Relaxed structures from a DFT study of these cases:
- an O vacancy with added 2 Cl near the interface of amorphous SiO2 on amorphous InGaZnO4
- an O vacancy near the interface of amorphous SiO2 on amorphous InGaZnO4

They can include metastable forms and reference structures, such as a clean host or a free molecule. Learned potentials proposed many of the starting structures, and made any amorphous part.

A periodic cell (Cl2Ga20In20O149Si35Zn20, charge +1, net moment 1 μB), relaxed in HSE06:
246
Lattice="11 0 0 0 11 0 0 0 26.3236" pbc="T T T"
O 6.865 4.551 0.014
Si 9.311 10.082 0.102
O 4.725 10.307 0.078
O 7.62 9.974 0.188
O 9.762 0.548 0.431
O 6.715 1.903 0.457
O 1.559 7.486 0.538
Zn 8.838 2.143 0.608
O 4.64 3.769 0.602
Zn 0.448 5.803 0.576
Ga 6.264 0.16 0.71
O 2.148 2.49 0.728
O 2.085 10.424 0.818
In 5.405 5.81 0.934
O 9.547 6.035 1.021
O 6.682 7.449 1.133
O 10.002 9.049 1.174
In 8.65 7.596 1.901
Ga 0.92 8.752 1.895
Zn 3.005 3.879 1.954
In 1.876 1.01 2.185
O 9.074 3.22 2.192
O 1.067 4.747 2.199
O 6.031 10.817 2.477
O 4.313 5.446 2.686
Zn 4.578 9.426 2.662
O 2.686 8.492 2.842
Ga 10.702 3.63 2.871
O 10.963 7.515 3.103
O 0.718 10.283 3.137
O 6.003 2.889 3.199
O 3.483 10.964 3.33
O 0.485 2.051 3.369
O 3.15 2.551 3.416
Zn 7.857 2.52 3.469
Zn 3.657 7.031 3.735
O 8.179 8.585 3.665
Ga 5.547 4.554 3.795
Zn 7.4 10.333 3.817
O 7.008 5.662 3.926
Zn 0.812 5.934 3.877
In 5.005 1.252 3.97
O 8.559 0.858 4.23
O 5.124 8.275 4.212
Ga 2.225 9.873 4.151
O 10.348 4.566 4.493
In 10.633 0.629 4.647
Zn 6.841 7.462 4.804
In 9.972 8.199 4.797
O 2.409 6.189 4.957
Ga 2.506 2.231 5.12
O 6.162 10.969 5.234
O 1.732 0.576 5.4
In 8.411 4.989 5.354
O 4.756 4.632 5.462
O 7.307 3.206 5.591
O 2.619 9.053 5.712
O 8.613 6.989 5.846
O 10.533 9.874 5.764
O 4.215 1.941 5.878
Zn 5.05 9.414 5.89
O 0.216 7.054 6.148
O 1.819 3.602 6.175
In 7.916 1.254 6.322
O 10.103 1.871 6.303
Zn 10.842 3.672 6.301
Ga 3.114 4.958 6.262
Ga 1.94 7.542 6.5
Ga 5.637 3.526 6.698
O 6.202 8.007 6.832
In 1.948 10.51 7.247
O 9.421 4.818 7.292
O 3.167 6.427 7.41
O 6.1 1.847 7.544
Ga 10.008 6.653 7.508
O 4.234 10.203 7.511
O 8.091 10.517 7.479
Ga 4.449 1.029 7.586
Zn 9.968 9.867 7.624
O 6.497 4.931 7.678
O 3.938 3.915 7.91
Zn 5.292 6.609 7.879
Ga 7.483 8.804 7.885
O 2.712 1.281 8.201
O 1.643 8.621 8.201
Zn 10.357 1.682 8.322
O 9.192 8.136 8.284
O 8.467 2.26 8.393
O 0.284 10.978 8.475
Ga 2.406 3.033 8.56
Ga 7.943 4.076 8.556
O 0.572 3.26 8.763
O 0.385 6.155 8.787
Ga 6.807 1.459 9.282
In 2.279 6.982 9.405
O 4.405 7.673 9.366
O 5.016 0.757 9.642
O 6.806 9.07 9.594
In 4.737 9.684 9.604
Ga 10.787 4.677 9.676
Zn 4.885 4.181 9.842
O 6.619 3.266 9.892
O 8.953 4.816 9.943
Zn 0.958 9.654 10.01
O 3.165 3.069 10.331
O 3.501 5.661 10.604
O 6.34 5.945 10.568
O 7.675 0.673 10.695
O 2.901 10.121 10.73
In 8.335 9.672 10.846
O 10.317 10.263 10.901
In 3.215 1.127 11.017
Ga 4.893 6.897 11.032
O 1.442 7.982 11.148
Ga 7.987 5.721 11.311
O 0.516 4.938 11.358
O 9.805 2.406 11.478
In 7.771 2.596 11.616
Zn 2.387 4.35 11.578
O 9.037 7.16 11.713
Ga 10.629 0.814 11.88
O 1.335 1.47 12.004
O 4.766 8.454 12.053
In 0.146 6.878 12.362
O 5.944 2.424 12.52
Zn 10.432 3.838 12.66
O 7.94 4.437 12.665
In 2.731 8.869 12.76
O 7.607 9.432 12.774
O 3.701 1.183 13.083
Cl 4.864 5.542 13.255
O 9.948 0.014 13.474
O 2.364 4.117 13.525
O 2.182 6.801 13.486
Zn 8.563 7.875 13.513
Ga 5.806 9.105 13.527
Si 5.216 1.465 13.613
O 5.968 0.018 13.688
O 10.437 8.356 13.723
Zn 7.938 0.133 13.799
O 10.369 5.491 13.753
O 1.398 10.1 13.779
In 1.919 1.951 13.998
Si 2.908 5.519 14.126
O 8.246 2.032 14.232
O 10.891 2.625 14.151
Si 10.867 9.838 14.192
In 6.768 3.684 14.384
O 6.767 7.667 14.392
O 4.142 9.118 14.531
O 5.308 2.342 14.941
Si 9.589 2.469 15.077
Si 9.858 5.428 15.275
O 9.133 3.982 15.52
O 8.759 6.613 15.521
O 6.515 5.237 15.66
O 3.263 5.57 15.671
Si 7.115 6.717 15.683
O 10.397 9.975 15.751
O 2.148 1.972 15.966
Si 4.096 9.625 16.096
O 0.13 5.548 16.234
O 9.858 1.494 16.319
O 5.44 10.494 16.317
O 2.784 10.479 16.446
O 7.946 10.77 16.52
Si 9.556 10.949 16.727
O 6.619 7.477 17.001
Si 2.49 0.938 17.124
O 4.184 8.412 17.143
O 4.402 3.68 17.161
Si 3.576 5.043 17.181
Si 6.539 0.125 17.298
O 6.314 1.715 17.478
Si 0.595 5.433 17.767
O 2.112 4.884 17.854
Si 5.265 7.479 17.898
O 3.789 1.328 18.017
Si 4.957 2.441 18.02
Cl 7.478 4.721 18.014
O 4.492 6.077 18.013
O 1.275 0.846 18.18
O 9.961 10.667 18.25
O 0.519 6.938 18.355
O 10.606 4.454 18.574
O 6.49 10.47 18.771
Si 10.975 0.63 19.081
O 10.124 1.977 19.338
O 5.76 8.03 19.342
O 5.278 2.945 19.525
O 2.565 8.042 19.648
Si 10.35 3.482 19.834
Si 1.113 7.338 19.79
Si 5.867 9.549 19.934
O 4.33 9.886 20.34
O 3.103 4.006 20.516
O 0.389 10.986 20.487
O 1.28 5.985 20.641
O 0.145 8.37 20.562
Si 4.672 3.773 20.75
O 9.084 4.003 20.717
O 0.647 3.457 20.781
O 5.298 5.261 20.924
Si 3.329 8.75 20.893
Si 1.746 4.544 21.168
O 6.706 9.735 21.288
Si 0.639 9.682 21.385
O 4.061 7.576 21.744
O 2.199 9.49 21.779
O 4.9 2.945 22.113
Si 5.031 6.338 22.097
Si 8.789 3.918 22.303
O 6.479 6.926 22.451
O 7.49 3.016 22.58
O 1.899 4.706 22.758
O 10.831 9.817 22.753
Si 6.748 10.332 22.806
O 6.066 0.791 22.919
O 8.905 8.017 22.852
O 10.119 3.376 23.035
O 8.546 5.385 22.995
Si 6.077 2.386 23.053
O 8.329 10.578 23.104
Si 7.87 6.848 23.221
O 4.376 5.526 23.366
Si 9.431 9.453 23.419
Si 2.929 5.033 23.937
O 6.093 9.337 23.872
O 5.757 2.838 24.576
Si 10.549 3.435 24.594
O 0.718 2.352 24.841
O 2.973 3.666 24.817
O 2.387 6.312 24.784
O 7.605 6.888 24.832
O 9.676 9.401 25.006
O 2.956 0.899 25.127
O 2.827 9.068 25.09
O 10.879 4.928 25.179
Si 2.228 2.348 25.434
O 9.122 3.181 25.36
In 6.224 8.421 25.643
In 8.7 5.261 25.676
Si 2.763 7.567 25.735
Si 3.134 10.462 25.901
Si 5.939 3.211 26.131
O 4.318 7.294 26.221

A periodic cell (Cl2Ga20In20O149Si35Zn20, charge +1, net moment 1 μB), relaxed in HSE06:
246
Lattice="11 0 0 0 11 0 0 0 26.3236" pbc="T T T"
O 6.867 4.548 0.03
O 4.742 10.306 0.046
Si 9.309 10.069 0.099
O 7.618 9.97 0.18
O 9.763 0.542 0.387
O 6.716 1.897 0.453
O 1.558 7.487 0.532
Zn 8.84 2.131 0.609
O 4.638 3.769 0.603
Zn 0.454 5.8 0.578
Ga 6.266 0.155 0.713
O 2.157 2.482 0.725
O 2.107 10.427 0.812
In 5.407 5.809 0.951
O 9.554 6.034 1.018
O 6.69 7.442 1.133
O 10 9.051 1.18
In 8.659 7.588 1.911
Ga 0.923 8.738 1.906
Zn 2.999 3.876 1.963
In 1.89 1.003 2.188
O 9.064 3.214 2.182
O 1.07 4.739 2.187
O 6.034 10.8 2.473
O 4.306 5.435 2.687
Zn 4.586 9.411 2.678
Ga 10.7 3.62 2.85
O 2.688 8.48 2.842
O 10.959 7.502 3.096
O 0.728 10.272 3.127
O 6 2.874 3.182
O 0.468 2.032 3.334
O 3.494 10.952 3.328
O 3.145 2.539 3.419
Zn 7.858 2.514 3.479
Zn 3.655 7.019 3.744
O 8.182 8.582 3.663
Ga 5.545 4.536 3.791
Zn 7.403 10.325 3.824
O 7.005 5.649 3.904
Zn 0.809 5.922 3.884
In 5.014 1.239 3.971
O 8.564 0.846 4.228
O 5.129 8.254 4.21
Ga 2.23 9.869 4.153
O 10.351 4.556 4.463
In 10.639 0.622 4.639
Zn 6.843 7.447 4.805
In 9.975 8.195 4.796
O 2.41 6.176 4.959
Ga 2.53 2.226 5.136
O 6.158 10.95 5.232
In 8.411 4.98 5.332
O 1.746 0.572 5.385
O 4.752 4.614 5.453
O 7.314 3.185 5.564
O 2.641 9.043 5.705
O 8.609 6.983 5.825
O 10.584 9.86 5.75
O 4.241 1.939 5.881
Zn 5.046 9.395 5.894
O 0.224 7.05 6.132
O 1.828 3.597 6.174
In 7.928 1.246 6.33
O 10.118 1.856 6.298
Zn 10.852 3.658 6.266
Ga 3.123 4.955 6.272
Ga 1.948 7.538 6.501
Ga 5.638 3.508 6.686
O 6.204 7.99 6.828
O 9.454 4.796 7.222
In 1.958 10.506 7.237
O 3.191 6.434 7.405
O 8.133 10.482 7.43
Ga 10.027 6.622 7.497
O 4.24 10.194 7.513
Ga 4.466 1.019 7.602
O 6.118 1.843 7.552
O 6.52 4.923 7.627
Zn 10.001 9.836 7.607
O 3.94 3.913 7.914
Zn 5.314 6.597 7.902
Ga 7.504 8.786 7.856
O 2.715 1.281 8.162
O 1.651 8.621 8.191
Zn 10.365 1.674 8.319
O 9.21 8.11 8.262
O 8.473 2.25 8.384
Ga 7.952 4.066 8.519
O 0.292 10.967 8.474
Ga 2.408 3.019 8.562
O 0.443 6.133 8.742
O 0.577 3.239 8.78
Ga 6.812 1.491 9.317
In 2.299 6.99 9.401
O 4.407 7.67 9.387
O 5.008 0.763 9.622
O 6.817 9.086 9.555
In 4.747 9.682 9.599
Ga 10.811 4.684 9.652
O 8.985 4.934 9.783
O 6.627 3.307 9.876
Zn 4.867 4.167 9.861
Zn 0.963 9.682 10.015
O 3.152 3.066 10.335
O 6.352 5.982 10.532
O 3.494 5.654 10.626
O 7.639 0.693 10.737
In 8.34 9.709 10.796
O 2.915 10.14 10.751
O 10.321 10.284 10.916
In 3.274 1.144 11.07
Ga 4.893 6.881 11.061
O 1.439 7.997 11.136
Ga 8.04 5.77 11.189
O 0.465 4.945 11.364
O 9.679 2.376 11.504
Zn 2.33 4.343 11.566
O 9.067 7.23 11.63
In 7.618 2.669 11.726
Ga 10.607 0.859 11.866
O 1.327 1.49 11.986
O 4.767 8.463 12.055
O 5.707 2.266 12.282
In 0.151 6.892 12.358
O 8.176 4.498 12.497
Zn 10.174 3.931 12.608
In 2.723 8.898 12.729
O 7.569 9.45 12.721
O 3.631 1.082 13.174
Cl 4.926 5.526 13.276
Zn 8.533 7.889 13.408
O 9.927 0.046 13.49
O 2.396 4.131 13.516
O 2.214 6.815 13.468
Ga 5.803 9.143 13.501
Si 5.171 1.471 13.562
O 5.984 0.053 13.747
Zn 7.941 0.157 13.708
O 10.383 8.362 13.72
O 10.377 5.55 13.795
O 1.365 10.072 13.787
In 1.884 2.016 13.972
O 10.844 2.657 14.086
Si 2.968 5.536 14.087
Si 10.831 9.838 14.185
O 8.165 2.021 14.448
O 6.809 7.713 14.408
O 4.15 9.134 14.522
O 5.211 2.364 14.882
Si 9.627 2.457 15.085
Si 9.87 5.44 15.298
In 6.814 3.261 15.649
O 9.173 3.968 15.573
O 6.413 5.303 15.592
O 8.746 6.572 15.631
O 3.266 5.577 15.66
Si 7.131 6.769 15.69
O 10.354 9.962 15.753
O 2.096 1.983 15.96
Si 4.072 9.628 16.076
O 9.915 1.491 16.34
O 0.145 5.547 16.254
O 2.765 10.486 16.433
O 5.421 10.483 16.355
O 7.937 10.824 16.596
Si 9.563 10.951 16.744
O 6.607 7.486 17.022
Si 2.438 0.936 17.1
O 4.146 8.404 17.117
O 4.402 3.689 17.157
Si 3.56 5.07 17.166
Si 6.512 0.123 17.317
O 6.248 1.763 17.393
Cl 7.336 4.561 17.765
Si 0.593 5.428 17.784
O 2.117 4.881 17.868
Si 5.235 7.505 17.891
O 3.739 1.321 18.019
O 4.493 6.082 18.012
Si 4.867 2.442 18.063
O 1.254 0.837 18.184
O 9.957 10.651 18.268
O 0.517 6.933 18.372
O 10.592 4.449 18.58
O 6.419 10.592 18.827
Si 10.964 0.62 19.099
O 10.111 1.969 19.348
O 5.736 8.095 19.317
O 5.262 2.921 19.541
O 2.558 8.05 19.66
Si 10.34 3.476 19.843
Si 1.111 7.336 19.805
Si 5.83 9.594 19.958
O 4.297 9.909 20.377
O 3.096 3.979 20.523
O 0.393 10.978 20.5
O 1.292 5.977 20.642
O 0.137 8.361 20.577
O 9.074 3.993 20.721
O 0.644 3.451 20.779
Si 4.662 3.763 20.777
O 5.287 5.251 20.915
Si 3.314 8.749 20.917
Si 1.742 4.535 21.178
O 6.694 9.751 21.293
Si 0.627 9.674 21.405
O 4.066 7.571 21.738
O 2.182 9.471 21.81
O 4.903 2.928 22.125
Si 5.031 6.33 22.098
Si 8.787 3.906 22.311
O 6.484 6.91 22.431
O 7.491 2.997 22.578
O 1.898 4.7 22.763
O 8.897 8.007 22.842
O 10.814 9.817 22.764
Si 6.74 10.324 22.825
O 6.058 0.782 22.951
O 10.121 3.368 23.034
O 8.541 5.374 22.989
Si 6.082 2.377 23.075
O 8.32 10.566 23.118
Si 7.865 6.837 23.222
O 4.374 5.514 23.356
Si 9.419 9.436 23.43
Si 2.928 5.03 23.944
O 6.087 9.304 23.863
O 5.763 2.853 24.584
Si 10.55 3.432 24.598
O 0.723 2.352 24.837
O 2.977 3.662 24.816
O 2.393 6.316 24.778
O 7.595 6.875 24.827
O 9.665 9.361 25.011
O 2.962 0.898 25.111
O 2.834 9.066 25.082
O 10.88 4.926 25.174
Si 2.232 2.341 25.435
O 9.122 3.178 25.358
In 8.699 5.255 25.687
Si 2.766 7.569 25.737
In 6.217 8.42 25.656
Si 3.145 10.462 25.891
Si 5.941 3.211 26.146
O 4.319 7.289 26.224

A periodic cell (Cl2Ga20In20O149Si35Zn20), relaxed in HSE06:
246
Lattice="11 0 0 0 11 0 0 0 26.3236" pbc="T T T"
O 6.86 4.554 0.013
O 4.757 10.321 0.027
Si 9.305 10.074 0.073
O 7.614 9.972 0.156
O 9.751 0.55 0.351
O 6.718 1.903 0.472
O 1.553 7.508 0.532
Zn 8.841 2.135 0.637
O 4.637 3.771 0.601
Zn 0.442 5.818 0.581
Ga 6.277 0.158 0.721
O 2.174 2.49 0.732
O 2.126 10.446 0.813
In 5.407 5.814 0.942
O 9.538 6.062 0.996
O 6.665 7.466 1.139
O 9.995 9.064 1.161
In 8.642 7.612 1.897
Ga 0.94 8.75 1.912
Zn 3.006 3.887 1.976
In 1.92 1.015 2.204
O 9.059 3.237 2.191
O 1.074 4.75 2.17
O 6.064 10.787 2.478
O 4.324 5.434 2.685
Zn 4.627 9.401 2.721
Ga 10.708 3.629 2.842
O 2.72 8.488 2.842
O 10.972 7.514 3.08
O 0.757 10.277 3.123
O 6.005 2.871 3.182
O 0.449 2.023 3.291
O 3.526 10.956 3.328
O 3.146 2.546 3.429
Zn 7.869 2.528 3.499
Zn 3.676 7.019 3.748
O 8.189 8.588 3.659
Ga 5.564 4.538 3.796
O 7.029 5.646 3.902
Zn 0.821 5.937 3.879
Zn 7.423 10.331 3.861
In 5.048 1.228 3.989
O 8.579 0.858 4.244
O 5.153 8.236 4.245
Ga 2.255 9.877 4.155
O 10.379 4.566 4.452
In 10.664 0.646 4.648
Zn 6.859 7.433 4.839
In 9.981 8.212 4.779
O 2.424 6.181 4.934
Ga 2.591 2.244 5.17
In 8.438 4.984 5.337
O 6.16 10.921 5.252
O 1.781 0.595 5.372
O 7.334 3.192 5.549
O 4.775 4.632 5.455
O 2.678 9.054 5.707
O 10.63 9.869 5.724
O 8.62 6.992 5.815
O 4.307 1.954 5.885
Zn 5.054 9.354 5.944
O 0.218 7.07 6.102
O 1.883 3.613 6.199
O 10.153 1.896 6.293
Zn 10.909 3.691 6.266
Ga 3.156 5.011 6.284
In 7.975 1.297 6.354
Ga 1.926 7.566 6.499
Ga 5.654 3.536 6.702
O 6.264 7.993 6.891
O 9.507 4.805 7.195
In 2.021 10.538 7.234
O 3.049 6.431 7.427
O 8.237 10.531 7.39
Ga 10.037 6.642 7.49
O 4.279 10.212 7.543
Ga 4.535 1.033 7.625
O 6.173 1.878 7.586
O 6.624 4.925 7.605
Zn 10.098 9.846 7.602
Ga 7.562 8.883 7.829
O 4.006 3.926 7.914
O 2.77 1.32 8.106
O 9.243 8.152 8.241
O 1.634 8.681 8.185
Zn 10.408 1.71 8.328
Zn 5.744 6.638 8.257
O 0.351 0.03 8.445
O 8.517 2.264 8.414
Ga 2.442 3.039 8.534
Ga 7.998 4.059 8.537
O 0.43 6.197 8.743
O 0.616 3.286 8.763
Ga 6.846 1.544 9.396
In 2.312 7.024 9.369
O 4.409 7.718 9.387
O 6.86 9.178 9.521
O 5.048 0.803 9.64
Ga 10.838 4.726 9.631
O 9.017 5.036 9.714
In 4.78 9.716 9.651
Zn 4.85 4.13 9.834
O 6.653 3.37 9.91
Zn 1.02 9.749 10.011
O 3.164 3.07 10.315
O 6.395 6.189 10.324
O 3.509 5.654 10.556
O 7.682 0.738 10.808
In 8.401 9.722 10.785
O 2.954 10.217 10.782
O 10.36 10.367 10.846
Ga 8.055 5.879 11.087
Ga 4.868 6.898 11.066
O 1.471 8.045 11.118
In 3.378 1.205 11.171
O 0.49 5.017 11.336
O 9.72 2.482 11.403
Zn 2.336 4.366 11.523
O 9.065 7.341 11.576
Ga 10.626 0.953 11.802
In 7.633 2.715 11.854
O 1.365 1.538 11.975
O 4.783 8.515 12.028
O 5.657 2.266 12.248
In 0.154 6.956 12.332
O 8.17 4.626 12.391
Zn 10.178 4.018 12.548
In 2.735 8.938 12.723
O 7.565 9.482 12.665
Cl 4.922 5.574 13.11
O 3.647 1.179 13.289
O 9.976 0.094 13.402
O 2.218 6.847 13.447
Zn 8.524 7.935 13.415
O 2.416 4.158 13.467
Ga 5.791 9.197 13.507
Zn 7.941 0.177 13.562
Si 5.218 1.538 13.618
O 5.967 0.077 13.748
O 10.385 8.417 13.677
O 10.346 5.618 13.757
O 1.386 10.103 13.786
O 8.192 2.043 14.046
In 1.844 2.068 13.968
O 10.834 2.758 14.045
Si 2.986 5.563 14.028
Si 10.839 9.895 14.136
O 6.81 7.866 14.424
O 4.098 9.139 14.507
O 5.418 2.438 14.908
Si 9.51 2.489 14.893
Si 9.771 5.446 15.238
O 9.006 3.986 15.398
O 6.279 5.447 15.405
O 3.312 5.548 15.592
O 8.684 6.6 15.578
Si 7.048 6.795 15.64
O 10.317 10.03 15.69
O 2.076 1.977 15.948
In 6.715 3.568 15.934
Si 4.002 9.604 16.07
O 9.728 1.543 16.184
O 0.033 5.451 16.226
O 5.326 10.485 16.342
O 2.691 10.45 16.46
O 7.846 10.809 16.502
Si 9.459 0.004 16.641
O 6.598 7.49 17.026
Si 2.365 0.92 17.089
Si 3.568 5.04 17.108
O 4.114 8.368 17.097
O 4.425 3.657 17.151
Si 6.452 0.086 17.285
O 6.156 1.688 17.462
Si 0.573 5.374 17.726
O 2.104 4.837 17.761
Si 5.219 7.469 17.866
O 3.628 1.321 18.046
O 4.474 6.046 17.98
O 1.14 0.854 18.129
Si 4.806 2.39 18.093
Cl 7.551 4.253 18.052
O 9.832 10.722 18.177
O 0.534 6.888 18.303
O 10.629 4.422 18.605
O 6.421 10.48 18.775
Si 10.857 0.628 19.047
O 5.673 8.029 19.325
O 10.032 1.973 19.374
O 5.162 2.867 19.578
O 2.539 8.002 19.63
Si 1.089 7.291 19.75
Si 10.295 3.476 19.859
Si 5.802 9.539 19.927
O 4.27 9.888 20.337
O 0.292 10.931 20.422
O 0.102 8.319 20.504
O 3.038 3.957 20.556
O 1.244 5.948 20.618
O 0.592 3.419 20.816
Si 4.606 3.75 20.793
O 9.069 4.037 20.767
O 5.221 5.245 20.903
Si 3.28 8.734 20.875
Si 1.681 4.517 21.192
Si 0.57 9.641 21.328
O 6.654 9.722 21.272
O 4.028 7.58 21.738
O 2.129 9.471 21.733
Si 4.987 6.328 22.081
O 4.876 2.946 22.157
Si 8.769 3.904 22.343
O 6.452 6.881 22.418
O 7.476 2.984 22.591
O 10.774 9.776 22.7
O 1.842 4.723 22.774
O 8.86 7.984 22.838
Si 6.707 10.308 22.795
O 6.033 0.772 22.921
Si 6.062 2.366 23.076
O 10.101 3.361 23.064
O 8.502 5.356 23.063
O 8.289 10.547 23.087
Si 7.818 6.829 23.234
O 4.334 5.524 23.35
Si 9.39 9.42 23.401
O 6.059 9.294 23.841
Si 2.89 5.046 23.942
O 5.756 2.819 24.596
Si 10.545 3.433 24.621
O 2.959 3.681 24.815
O 2.366 6.337 24.776
O 7.548 6.894 24.837
O 0.719 2.354 24.857
O 9.662 9.37 24.98
O 2.967 0.913 25.107
O 2.836 9.082 25.081
O 10.879 4.932 25.181
Si 2.233 2.353 25.443
O 9.121 3.187 25.388
In 8.688 5.267 25.669
Si 2.757 7.585 25.733
In 6.185 8.441 25.653
Si 3.154 10.479 25.889
Si 5.94 3.208 26.15
O 4.308 7.291 26.214
